Relaxed structures from a DFT study of interstitial O in a stack of amorphous HfO2 between Ti3AlC(001) electrodes

They can include metastable forms and reference structures, such as a clean host or a free molecule. Learned potentials proposed many of the starting structures, and made any amorphous part.

A periodic cell (Al24C16Hf63O126Ti56, net moment 0.8 μB), relaxed in r2SCAN:
285
Lattice="11.7866 0 0 0 11.7866 0 0.6227 -0.4848 26.7096" pbc="T T T"
Al 10.174 2.455 0.04
Al 7.407 11.084 0.012
Al 4.364 2.144 0.069
Al 1.61 10.863 0.062
Al 7.378 5.15 0.233
Al 4.514 7.992 0.169
Ti 11.819 6.669 1.812
Ti 8.913 9.602 1.771
Ti 5.913 0.719 1.945
Ti 8.9 0.818 1.93
Ti 2.952 3.684 1.864
Ti 11.812 3.714 1.931
Ti 8.946 6.716 1.942
Ti 2.958 0.687 2.048
C 1.506 2.202 1.987
C 4.453 5.137 2.037
C 10.339 5.196 1.961
Ti 2.943 6.559 2.027
C 7.435 8.115 1.97
Ti 0.064 9.602 1.98
Ti 5.963 9.579 2.002
C 4.447 11.017 1.981
C 10.354 11.074 1.987
C 7.378 2.227 2.057
Ti 5.885 3.643 2.139
Ti 8.845 3.733 2.127
C 1.516 8.094 2.07
Ti 11.825 0.743 2.208
Ti 5.957 6.617 2.197
Ti 3.038 9.504 2.2
Al 10.36 8.133 4.049
Ti 7.36 2.086 4.128
Al 4.441 2.183 4.103
Ti 1.559 2.347 4.064
Al 10.317 2.256 4.095
Al 1.485 5.138 4.095
Ti 4.307 5.05 4.122
Al 7.426 5.144 4.106
Ti 10.48 5.253 4.067
Ti 1.411 7.944 4.116
Al 4.476 8.072 4.103
Ti 7.503 8.264 4.058
Al 1.503 11.038 4.092
Ti 10.199 11.018 4.072
Ti 4.592 11.094 4.088
Al 7.407 11.073 4.082
Ti 11.753 0.81 6.035
Ti 5.939 6.612 6.002
Ti 3.011 9.542 6.012
Ti 2.971 0.731 6.114
C 1.491 2.215 6.101
Ti 8.904 3.669 6.149
C 10.344 5.19 6.142
Ti 8.887 6.674 6.059
C 7.383 8.12 6.133
Ti 11.798 9.589 6.088
C 10.334 11.087 6.137
C 7.384 2.215 6.199
Ti 5.902 3.65 6.187
C 4.458 5.147 6.215
Ti 2.934 6.559 6.205
C 1.508 8.112 6.185
Ti 5.959 9.618 6.239
C 4.441 11.032 6.173
Ti 5.904 0.729 6.322
Ti 8.836 0.74 6.343
Ti 3.03 3.607 6.336
Ti 11.841 3.731 6.295
Ti 8.83 9.636 6.294
Ti 11.828 6.644 6.369
Al 4.508 7.987 7.939
Al 1.454 11.096 7.929
Al 7.392 5.243 8.002
Al 10.295 8.134 8.046
Al 1.613 5.131 8.086
Al 4.397 2.028 8.198
Ti 1.478 2.086 8.151
Al 10.351 2.266 8.204
Ti 10.106 5.268 8.212
Ti 7.431 7.923 8.223
Ti 1.72 8.49 8.204
Ti 10.4 10.982 8.236
Al 7.296 11.129 8.245
Ti 7.392 2.421 8.27
Ti 4.714 4.991 8.305
Ti 4.17 10.949 8.273
O 4.101 1.177 9.921
O 1.562 5.327 9.898
O 10.501 2.612 10.05
Hf 11.874 6.935 9.954
O 6.756 11.206 10
O 1.24 2.237 10.099
O 10.611 5.33 10.125
O 4.192 10.207 10.137
Hf 3.35 6.606 10.155
O 7.436 8.361 10.221
O 10.201 10.884 10.222
O 7.32 2.413 10.267
O 4.374 4.807 10.489
O 1.829 8.076 10.552
Hf 9.411 9.068 10.703
Hf 11.317 0.726 10.846
Hf 12.012 3.956 10.827
O 1.405 -0.185 10.915
Hf 5.962 1.044 11.004
O 5.018 7.476 11.009
Hf 5.87 9.587 11.064
Hf 2.478 9.954 11.123
Hf 6.952 6.594 11.289
Hf 2.696 1.582 11.439
O 8.32 5.103 11.477
O 10.922 7.972 11.471
Hf 8.629 3.029 11.731
O 9.695 1.349 11.941
O 0.376 5.854 11.994
O 4.535 2.425 12.119
O 2.094 3.599 12.11
O 8.191 10.049 12.116
O 5.523 11.222 12.245
O 10.6 3.913 12.403
Hf 4.035 4.369 12.411
O 8.592 7.451 12.38
Hf 10.069 5.947 12.458
O 3.052 6.381 12.533
O 7.279 1.184 12.595
O 0.834 1.567 12.604
O 3.874 9.255 12.603
O 3.022 -0.049 12.732
O 11.069 11.305 12.654
O 6.317 8.385 12.752
O 1.249 9.519 12.838
Hf 9.085 -0.181 13.048
O 5.747 5.66 12.963
Hf 1.053 7.506 12.97
O 7.552 3.506 13.357
Hf 4.578 7.513 13.435
Hf 1.075 11.462 13.558
Hf 7.934 8.716 13.942
Hf 1.066 3.081 14.046
O 11.145 7.051 14.006
Hf 4.55 10.861 13.987
O 9.628 9.877 14.264
O 9.143 5.511 14.378
Hf 6.814 1.887 14.51
O 3.006 3.995 14.464
O 6.852 10.424 14.553
O 8.696 0.933 14.67
O 4.888 0.965 14.739
Hf 7.005 5.009 14.661
O 2.079 7.584 14.725
O 11.242 2.296 14.77
O 5.519 3.489 14.9
O 2.073 1.55 15.017
O 6.945 7.2 14.975
O 4.625 8.962 15.076
O 0.729 4.929 15.243
O 2.718 10.727 15.183
O 4.373 6.495 15.301
O 11.997 11.145 15.351
Hf 10.677 5.871 15.681
Hf 3.856 2.556 15.762
O 8.021 3.17 15.8
Hf 2.599 5.656 15.833
Hf 9.855 1.943 16.044
Hf 10.646 9.784 15.985
Hf 2.815 8.877 16.11
O 8.634 8.967 16.355
Hf 7.591 10.817 16.415
O 6.783 0.875 16.471
O 10.303 3.97 16.642
O 11.142 7.806 16.649
O 9.597 11.48 16.567
O 6.657 5.224 16.706
Hf 5.807 7.533 16.684
Hf 1.676 0.1 16.814
O 3.499 4.326 16.983
O 9.208 6.241 17.064
O 6.166 9.656 17.214
O 1.337 9.804 17.246
O 2.034 7.091 17.311
O 11.531 1.057 17.371
O 2.25 2.076 17.438
Hf 8.45 4.389 17.437
O 4.935 2.374 17.605
O 3.655 -0.186 17.658
O 3.973 8.696 17.814
O 4.761 6.377 17.944
O 8.976 1.894 18.025
Hf 9.123 7.979 18.137
O 10.461 9.739 18.16
O 7.136 7.41 18.279
Hf 6.907 1.476 18.361
Hf 5.065 4.407 18.391
Hf 0.489 8.324 18.41
O 7.88 11.394 18.492
Hf 9.92 0.009 18.613
Hf 0.564 2.449 18.717
O 7.019 3.502 18.722
Hf 4.945 10.336 18.707
O 1.648 0.297 19.13
Hf 3.525 1.474 19.051
O 11.816 4.31 19.119
O 8.951 4.963 19.33
Hf 3.346 7.104 19.251
O 10.733 7.244 19.401
O 5.444 0.492 19.485
O 10.879 1.562 19.829
O 3.544 5.18 19.767
O 1.498 7.407 19.879
O 2.046 2.744 20.006
O 8.51 8.553 20.003
O 4.802 2.981 20.099
O 6.093 5.346 20.113
O 0.496 9.677 20.061
O 6.209 9.582 20.172
Hf 10.672 5.331 20.267
Hf 6.745 7.38 20.3
O 3.583 9.983 20.252
O 9.382 -0.374 20.651
Hf 7.65 4.082 20.695
O 4.694 7.621 20.673
O 7.654 1.909 20.771
Hf 1.861 10.986 20.934
O 3.454 0.879 21.112
Hf 9.63 1.533 21.345
O 9.667 3.679 21.445
O 8.068 6.118 21.437
Hf 8.028 10.012 21.359
Hf 4.515 4.789 21.541
Hf 11.61 8.356 21.503
Hf 5.365 1.522 21.582
O 0.835 0.744 21.809
O 11.294 6.244 21.932
Hf 4.828 9.467 21.916
Hf 1.9 2.455 21.985
O 6.166 11.307 22.065
O 6.258 3.5 22.214
O 6.863 8.402 22.259
O 9.813 8.893 22.27
O 3.72 3.145 22.498
O 0.562 3.847 22.594
O 3.037 5.647 22.614
O 1.361 7.718 22.558
O 0.644 10.109 22.599
O 3.198 10.564 22.743
O 5.651 6.045 22.819
O 10.514 1.661 23.101
Hf 7.501 6.605 23.309
O 4.023 8.266 23.345
O 8.348 10.707 23.276
Hf 1.106 5.832 23.409
Hf 10.396 3.81 23.573
O 5.126 1.349 23.651
O 8.396 4.63 23.661
Hf 12.078 0.216 23.771
O 2.155 1.535 23.894
Hf 2.084 9.025 23.907
Hf 6.873 -0.085 24.18
Hf 6.824 3.513 24.288
Hf 4.146 6.443 24.284
Hf 9.656 9.271 24.296
Hf 3.648 -0.013 24.596
O 7.706 1.757 24.594
O 4.971 4.451 24.64
O 11.282 5.302 24.59
O 5.286 10.535 24.573
Hf 3.537 2.999 24.714
O 8.41 7.693 24.687
O 11.34 8.238 24.741
O 10.689 10.925 24.675
O 2.187 7.097 24.796
O 2.218 4.539 24.854
O 1.733 10.894 24.895
O 10.303 3.084 25.375
O 11.936 1.032 25.674
Ti 10.898 4.691 26.547
Al 11.193 7.777 26.519
Ti 7.865 7.493 26.592
Ti 5.124 10.277 26.599
Ti 11.093 11.004 26.649
Ti 1.804 1.535 26.657
Ti 7.937 1.82 26.686
Al 2.074 4.62 26.698
Ti 5.364 4.722 26.672
Ti 2.41 7.648 26.707
